Relaxed surfaces of Li2ZnSnS4 (I-4)

Miller indices refer to the conventional cell with roughly a = 5.6 Å, c = 10.7 Å. A slab's termination, or an adsorbate's site, needn't be the most stable one. Unless it was free, the lattice is the bulk crystal's, which may come from another functional.

A (102) slab (12 Li, 24 S, 6 Sn and 6 Zn atoms), relaxed in r2SCAN+rVV10 with the first 16 atoms held:
48
Lattice="5.5975 0 0 0 15.5061 0 0 0 24.0631" pbc="T T F"
S 4.161 5.473 11.013
S 4.235 13.194 11.044
S 4.175 1.61 11.114
Li 0 3.547 11.058
Li 0 7.424 11.058
S 4.221 9.417 11.062
Zn 0 11.3 11.058
Sn 0 15.177 11.058
S 1.362 11.206 12.95
Zn 2.799 1.527 12.995
S 1.437 3.42 12.981
Sn 2.799 5.403 12.995
Li 2.799 9.28 12.995
Li 2.799 13.156 12.995
S 1.422 15.15 12.998
S 1.377 7.343 13.05
S 4.018 13.497 6.904
S 4.296 1.656 7.019
S 4.013 9.511 7.032
S 4.124 5.63 7.179
Li 5.276 11.562 7.289
Li 5.435 7.697 7.354
Zn 5.273 15.063 7.613
Sn 5.254 3.653 7.703
Li 2.877 13.265 8.927
Li 2.822 1.613 9.044
S 1.522 3.69 9.142
Zn 2.799 5.728 9.148
S 1.421 7.52 9.107
Sn 2.846 9.515 9.061
S 1.383 15.25 9.101
S 1.349 11.403 9.163
S 4.242 1.432 14.866
S 4.228 5.392 14.908
S 4.203 9.092 14.933
Sn 5.577 11.014 14.92
S 4.242 13.072 14.93
Li 0.059 3.526 15.021
Li 0.025 14.963 14.982
Zn 0.161 7.239 15.108
Zn 2.496 12.958 16.307
Sn 2.461 1.441 16.427
Li 2.66 5.465 16.736
Li 2.523 8.95 16.751
S 1.33 11.151 16.907
S 1.468 14.887 17.008
S 1.408 3.344 17.114
S 1.148 7.13 17.068

A (102) slab (18 Li, 36 S, 9 Sn and 9 Zn atoms), relaxed in r2SCAN+rVV10 with the first 24 atoms held:
72
Lattice="5.5975 0 0 0 15.5061 0 0 0 29.8726" pbc="T T F"
S 1.362 11.206 12.95
Zn 2.799 1.527 12.995
S 1.437 3.42 12.981
Sn 2.799 5.403 12.995
Li 2.799 9.28 12.995
Li 2.799 13.156 12.995
S 1.422 15.15 12.998
S 1.377 7.343 13.05
S 4.161 1.432 14.886
Li 0 3.382 14.931
S 4.221 5.376 14.935
Zn 0 7.259 14.931
S 4.235 9.153 14.917
Sn 0 11.135 14.931
Li 0 15.012 14.931
S 4.175 13.075 14.987
S 1.362 7.165 16.823
Sn 2.799 1.362 16.868
S 1.377 3.301 16.923
Li 2.799 5.238 16.868
Li 2.799 9.115 16.868
S 1.422 11.108 16.871
Zn 2.799 12.991 16.868
S 1.437 14.885 16.854
S 3.99 13.459 6.883
S 4.271 1.617 7.023
S 3.996 9.466 7.01
S 4.113 5.586 7.196
Li 5.25 11.528 7.25
Li 5.413 7.652 7.365
Zn 5.244 15.015 7.617
Sn 5.225 3.6 7.742
Li 2.847 13.252 8.905
Li 2.794 1.568 9.049
Sn 2.818 9.494 9.029
Zn 2.763 5.693 9.139
S 1.397 7.498 9.126
S 1.321 11.379 9.13
S 1.35 15.213 9.099
S 1.499 3.66 9.172
S 4.159 5.455 10.996
S 4.169 9.432 11.048
Zn 0.002 11.277 11.034
S 4.202 13.176 11.026
S 4.167 1.592 11.087
Li 5.595 3.52 11.134
Li 5.569 7.474 11.072
Sn 5.583 15.126 11.078
Zn 5.582 3.262 18.741
Li 5.567 14.837 18.742
S 4.217 1.36 18.833
S 4.232 5.128 18.824
Sn 0.006 7.148 18.827
Li 5.565 10.938 18.797
S 4.126 12.9 18.78
S 4.118 9.025 18.865
S 1.421 3.156 20.657
S 1.37 10.805 20.745
Sn 2.731 12.735 20.747
S 1.402 14.791 20.704
Li 2.784 1.181 20.8
Li 2.832 5.247 20.833
S 1.403 7.122 20.762
Zn 2.934 8.958 20.951
Zn 5.258 14.702 22.096
Sn 5.235 3.178 22.205
Li 5.408 7.19 22.571
Li 5.298 10.694 22.573
S 4.099 12.893 22.716
S 4.244 1.12 22.807
S 4.174 5.061 22.93
S 3.929 8.881 22.904
